Relaxed crystal structures

LiIrGa2 (Fm-3m), relaxed in r2SCAN:
{"group": "Fm-3m", "cell": {"a": 6.028}, "sites": [["Li", "4a", 0, 0, 0], ["Ir", "4b", 0.5, 0.5, 0.5], ["Ga", "8c", 0.25, 0.25, 0.25]]}

Ni2ZnGe (Fm-3m), relaxed in r2SCAN:
{"group": "Fm-3m", "cell": {"a": 5.736}, "sites": [["Zn", "4a", 0, 0, 0], ["Ge", "4b", 0.5, 0.5, 0.5], ["Ni", "8c", 0.25, 0.25, 0.25]]}

IrBe2Zn (Fm-3m), relaxed in r2SCAN:
{"group": "Fm-3m", "cell": {"a": 5.569}, "sites": [["Zn", "4a", 0, 0, 0], ["Ir", "4b", 0.5, 0.5, 0.5], ["Be", "8c", 0.25, 0.25, 0.25]]}

LiIr2Be (Fm-3m), relaxed in PBE:
{"group": "Fm-3m", "cell": {"a": 5.671}, "sites": [["Li", "4a", 0, 0, 0], ["Be", "4b", 0.5, 0.5, 0.5], ["Ir", "8c", 0.25, 0.25, 0.25]]}

LiIr2Ga (Fm-3m), relaxed in r2SCAN:
{"group": "Fm-3m", "cell": {"a": 5.908}, "sites": [["Li", "4a", 0, 0, 0], ["Ga", "4b", 0.5, 0.5, 0.5], ["Ir", "8c", 0.25, 0.25, 0.25]]}

LiMgIr2 (Fm-3m), relaxed in PBE:
{"group": "Fm-3m", "cell": {"a": 6.058}, "sites": [["Li", "4a", 0, 0, 0], ["Mg", "4b", 0.5, 0.5, 0.5], ["Ir", "8c", 0.25, 0.25, 0.25]]}

CoIrBe2 (Fm-3m), relaxed in r2SCAN:
{"group": "Fm-3m", "cell": {"a": 5.404}, "sites": [["Co", "4a", 0, 0, 0], ["Ir", "4b", 0.5, 0.5, 0.5], ["Be", "8c", 0.25, 0.25, 0.25]]}

LiNiGa2 (Fm-3m), relaxed in PBE:
{"group": "Fm-3m", "cell": {"a": 5.921}, "sites": [["Li", "4a", 0, 0, 0], ["Ni", "4b", 0.5, 0.5, 0.5], ["Ga", "8c", 0.25, 0.25, 0.25]]}

LiIr2B (Fm-3m), relaxed in PBE:
{"group": "Fm-3m", "cell": {"a": 5.556}, "sites": [["Li", "4a", 0, 0, 0], ["B", "4b", 0.5, 0.5, 0.5], ["Ir", "8c", 0.25, 0.25, 0.25]]}

LiCu2Si (Fm-3m), relaxed in PBE:
{"group": "Fm-3m", "cell": {"a": 5.762}, "sites": [["Li", "4a", 0, 0, 0], ["Si", "4b", 0.5, 0.5, 0.5], ["Cu", "8c", 0.25, 0.25, 0.25]]}
